Relaxed structures: P63/mmc Ru(0001) on P63/m Nb3Se4(10-10)

11 cells of Ru(0001) on 2 of Nb3Se4(10-10), with [5-4-10] along [0001]; the film is strained by +4.5% and −3.7% in the plane and +0.1% along its normal. The learned potential PET-MAD placed the film on the substrate, for up to three pairs of terminations. DFT then relaxed up to 6 Å on each side of the interface, with the rest of the substrate held and the rest of the film rigid, and the same atoms of each slab alone.

The interface (Nb24Ru66Se32), relaxed in r2SCAN+rVV10:
122
Lattice="6.9392 0 0 0 10.063 0 0 0 43.2" pbc="T T F"
Se 0.869 1.86 7.345
Se 4.339 1.86 7.345
Se 2.605 4.972 7.668
Se 6.075 4.972 7.668
Se 2.605 8.7 7.867
Se 6.074 8.7 7.867
Nb 0.871 6.86 8.422
Nb 4.34 6.86 8.422
Nb 2.603 1.245 9.136
Nb 6.073 1.245 9.136
Nb 0.866 3.576 9.274
Nb 4.336 3.576 9.274
Nb 2.603 7.922 10.391
Nb 6.073 7.922 10.391
Se 0.869 9.981 10.717
Se 4.339 9.981 10.717
Se 0.869 6.017 10.804
Se 4.338 6.017 10.804
Se 2.602 2.945 11.091
Se 6.071 2.945 11.091
Nb 2.602 0.666 12.693
Nb 6.072 0.666 12.693
Se 2.602 8.146 13.098
Se 6.072 8.146 13.098
Se 0.867 1.917 14.143
Se 4.337 1.917 14.143
Nb 0.867 9.397 14.548
Nb 4.337 9.397 14.548
Se 0.867 7.041 16.056
Se 4.337 7.041 16.056
Se 2.602 0 16.525
Se 6.072 0 16.525
Se 2.602 3.927 16.579
Se 6.072 3.927 16.579
Nb 0.867 2.046 16.937
Nb 4.337 2.046 16.937
Nb 2.602 6.411 17.865
Nb 6.072 6.411 17.865
Nb 0.87 8.691 18.075
Nb 4.336 8.684 18.092
Nb 2.608 2.982 19.007
Nb 6.06 2.986 19.005
Se 0.866 1.109 19.366
Se 4.333 1.096 19.364
Se 0.878 5.026 19.416
Se 4.332 5.049 19.44
Se 2.585 8.05 19.903
Se 6.088 8.054 19.894
Nb 6.119 5.734 21.349
Nb 2.555 5.743 21.381
Se 6.032 3.08 21.736
Se 2.603 3.079 21.779
Se 4.366 6.997 22.808
Se 0.872 6.914 23.071
Nb 0.813 4.208 23.216
Nb 4.323 4.404 23.152
Ru 5.994 1.18 25.349
Ru 3.477 2.071 25.338
Ru 4.668 6.63 25.299
Ru 6.612 8.484 25.338
Ru 1.573 0.279 25.357
Ru 0.951 2.93 25.392
Ru 5.43 3.887 25.359
Ru 2.831 4.785 25.365
Ru 0.298 5.776 25.355
Ru 2.165 7.635 25.352
Ru 4.088 9.436 25.36
Ru 4.474 0.864 27.382
Ru 1.963 1.752 27.44
Ru 6.374 2.661 27.447
Ru 3.833 3.59 27.399
Ru 1.304 4.52 27.438
Ru 5.708 5.454 27.406
Ru 3.198 6.361 27.392
Ru 0.688 7.298 27.414
Ru 5.1 8.181 27.376
Ru 2.583 9.11 27.396
Ru 0.053 10.009 27.379
Ru 1.552 0.245 29.538
Ru 5.97 1.159 29.544
Ru 3.453 2.081 29.544
Ru 0.929 3.002 29.539
Ru 5.336 3.919 29.523
Ru 2.813 4.842 29.533
Ru 0.281 5.758 29.524
Ru 4.696 6.671 29.523
Ru 2.183 7.576 29.533
Ru 6.592 8.491 29.518
Ru 4.081 9.398 29.527
Ru 4.458 0.866 31.663
Ru 1.935 1.781 31.663
Ru 6.351 2.696 31.663
Ru 3.827 3.611 31.663
Ru 1.304 4.526 31.663
Ru 5.72 5.44 31.663
Ru 3.196 6.355 31.663
Ru 0.673 7.27 31.663
Ru 5.089 8.185 31.663
Ru 2.566 9.1 31.663
Ru 0.042 10.014 31.663
Ru 1.547 0.259 33.809
Ru 5.963 1.174 33.809
Ru 3.44 2.089 33.809
Ru 0.916 3.004 33.809
Ru 5.332 3.918 33.809
Ru 2.809 4.833 33.809
Ru 0.285 5.748 33.809
Ru 4.701 6.663 33.809
Ru 2.178 7.578 33.809
Ru 6.594 8.492 33.809
Ru 4.071 9.407 33.809
Ru 4.441 0.876 35.866
Ru 1.918 1.791 35.866
Ru 6.333 2.705 35.866
Ru 3.81 3.62 35.866
Ru 1.287 4.535 35.866
Ru 5.703 5.45 35.866
Ru 3.179 6.365 35.866
Ru 0.656 7.279 35.866
Ru 5.072 8.194 35.866
Ru 2.549 9.109 35.866
Ru 0.025 10.024 35.866

The strained slab of P63/mmc Ru(0001) alone (Ru66), relaxed in r2SCAN+rVV10:
66
Lattice="6.9392 0 0 0 10.063 0 0 0 24" pbc="T T F"
Ru 1.564 0.268 6.763
Ru 5.979 1.182 6.763
Ru 3.456 2.098 6.763
Ru 0.932 3.012 6.763
Ru 5.348 3.927 6.763
Ru 2.825 4.842 6.763
Ru 0.302 5.756 6.763
Ru 4.718 6.672 6.763
Ru 2.194 7.585 6.763
Ru 6.61 8.502 6.763
Ru 4.087 9.416 6.763
Ru 4.464 0.876 8.794
Ru 1.941 1.791 8.794
Ru 6.357 2.706 8.794
Ru 3.834 3.62 8.794
Ru 1.31 4.535 8.794
Ru 5.726 5.45 8.794
Ru 3.202 6.365 8.794
Ru 0.679 7.28 8.794
Ru 5.095 8.195 8.794
Ru 2.572 9.108 8.794
Ru 0.048 10.024 8.794
Ru 1.556 0.264 10.926
Ru 5.971 1.179 10.926
Ru 3.448 2.093 10.926
Ru 0.925 3.009 10.927
Ru 5.341 3.923 10.927
Ru 2.817 4.839 10.926
Ru 0.294 5.753 10.926
Ru 4.71 6.668 10.926
Ru 2.186 7.582 10.927
Ru 6.602 8.498 10.927
Ru 4.079 9.412 10.926
Ru 4.461 0.876 13.058
Ru 1.938 1.791 13.058
Ru 6.353 2.706 13.058
Ru 3.83 3.621 13.058
Ru 1.307 4.536 13.058
Ru 5.723 5.45 13.058
Ru 3.199 6.365 13.058
Ru 0.676 7.28 13.058
Ru 5.092 8.195 13.058
Ru 2.568 9.11 13.058
Ru 0.045 10.024 13.058
Ru 1.55 0.269 15.204
Ru 5.966 1.184 15.204
Ru 3.442 2.099 15.204
Ru 0.919 3.014 15.204
Ru 5.335 3.928 15.204
Ru 2.812 4.843 15.204
Ru 0.288 5.758 15.204
Ru 4.704 6.673 15.204
Ru 2.181 7.588 15.204
Ru 6.597 8.502 15.204
Ru 4.073 9.417 15.204
Ru 4.444 0.886 17.26
Ru 1.92 1.801 17.26
Ru 6.336 2.715 17.26
Ru 3.813 3.63 17.26
Ru 1.29 4.545 17.26
Ru 5.705 5.46 17.26
Ru 3.182 6.375 17.26
Ru 0.659 7.289 17.26
Ru 5.075 8.204 17.26
Ru 2.551 9.119 17.26
Ru 0.028 10.034 17.26

The interface (Nb24Ru66Se32), relaxed in r2SCAN+rVV10:
122
Lattice="6.9392 0 0 0 10.063 0 0 0 43.2" pbc="T T F"
Nb 2.604 5.599 7.485
Nb 6.074 5.599 7.485
Se 2.607 3.124 7.638
Se 6.077 3.124 7.638
Se 0.867 7.002 8.766
Se 4.336 7.002 8.766
Nb 0.873 4.362 9.173
Nb 4.343 4.362 9.173
Se 0.868 2.028 10.688
Se 4.338 2.028 10.688
Se 2.605 5.046 11.166
Se 6.074 5.046 11.166
Se 2.602 8.973 11.232
Se 6.072 8.973 11.232
Nb 0.867 7.095 11.587
Nb 4.336 7.095 11.587
Nb 2.604 1.397 12.497
Nb 6.073 1.397 12.497
Nb 0.867 3.652 12.725
Nb 4.337 3.652 12.725
Nb 2.602 8.017 13.652
Nb 6.072 8.017 13.652
Se 0.867 6.136 14.011
Se 4.337 6.136 14.011
Se 0.867 0 14.064
Se 4.337 0 14.064
Se 2.602 3.022 14.534
Se 6.072 3.022 14.534
Nb 2.602 0.666 16.042
Nb 6.072 0.666 16.042
Se 2.602 8.146 16.447
Se 6.072 8.146 16.447
Se 0.867 1.917 17.492
Se 4.337 1.917 17.492
Nb 0.867 9.397 17.897
Nb 4.337 9.397 17.897
Se 0.881 6.908 19.301
Se 4.333 6.933 19.291
Se 6.071 10 19.848
Se 2.617 10.051 19.843
Se 6.075 3.813 20.016
Se 2.604 3.788 20.068
Nb 0.846 1.929 20.358
Nb 4.373 1.944 20.373
Nb 2.639 6.278 21.119
Nb 6.064 6.27 21.088
Nb 0.927 8.602 21.25
Nb 4.303 8.593 21.298
Nb 6.199 2.955 22.502
Nb 2.462 2.959 22.559
Se 0.879 0.933 22.838
Se 4.363 1.025 22.838
Se 0.856 5.038 22.823
Se 4.333 4.937 22.915
Se 6.11 7.971 22.926
Se 2.588 7.925 23.073
Ru 0.74 2.358 25.06
Ru 5.724 0.545 25.169
Ru 3.239 1.483 25.155
Ru 5.163 3.288 25.184
Ru 2.635 4.107 25.189
Ru 0.123 5.101 25.206
Ru 4.503 5.953 25.229
Ru 3.861 8.725 25.218
Ru 1.321 9.674 25.19
Ru 1.963 6.95 25.272
Ru 6.38 7.818 25.292
Ru 4.254 0.228 27.228
Ru 1.725 1.131 27.206
Ru 6.134 2.052 27.206
Ru 3.612 2.964 27.244
Ru 1.103 3.848 27.196
Ru 5.517 4.77 27.246
Ru 2.342 8.47 27.236
Ru 6.756 9.41 27.235
Ru 2.987 5.699 27.281
Ru 0.464 6.597 27.291
Ru 4.863 7.525 27.271
Ru 0.696 2.348 29.344
Ru 5.736 0.529 29.375
Ru 3.212 1.423 29.357
Ru 5.112 3.259 29.376
Ru 2.583 4.177 29.363
Ru 0.067 5.072 29.38
Ru 4.487 5.995 29.378
Ru 1.959 6.928 29.375
Ru 6.369 7.854 29.369
Ru 3.843 8.769 29.365
Ru 1.31 9.674 29.374
Ru 4.224 0.215 31.501
Ru 1.701 1.129 31.501
Ru 6.117 2.044 31.501
Ru 3.593 2.959 31.501
Ru 1.07 3.874 31.501
Ru 5.486 4.789 31.501
Ru 2.963 5.704 31.501
Ru 0.439 6.618 31.501
Ru 4.855 7.533 31.501
Ru 2.332 8.448 31.501
Ru 6.748 9.363 31.501
Ru 5.729 0.522 33.646
Ru 3.206 1.437 33.646
Ru 0.682 2.352 33.646
Ru 5.098 3.267 33.646
Ru 2.575 4.181 33.646
Ru 0.052 5.096 33.646
Ru 4.468 6.011 33.646
Ru 1.944 6.926 33.646
Ru 6.36 7.841 33.646
Ru 3.837 8.756 33.646
Ru 1.313 9.67 33.646
Ru 4.207 0.224 35.703
Ru 1.684 1.139 35.703
Ru 6.1 2.054 35.703
Ru 3.576 2.969 35.703
Ru 1.053 3.883 35.703
Ru 5.469 4.798 35.703
Ru 2.946 5.713 35.703
Ru 0.422 6.628 35.703
Ru 4.838 7.543 35.703
Ru 2.315 8.457 35.703
Ru 6.731 9.372 35.703
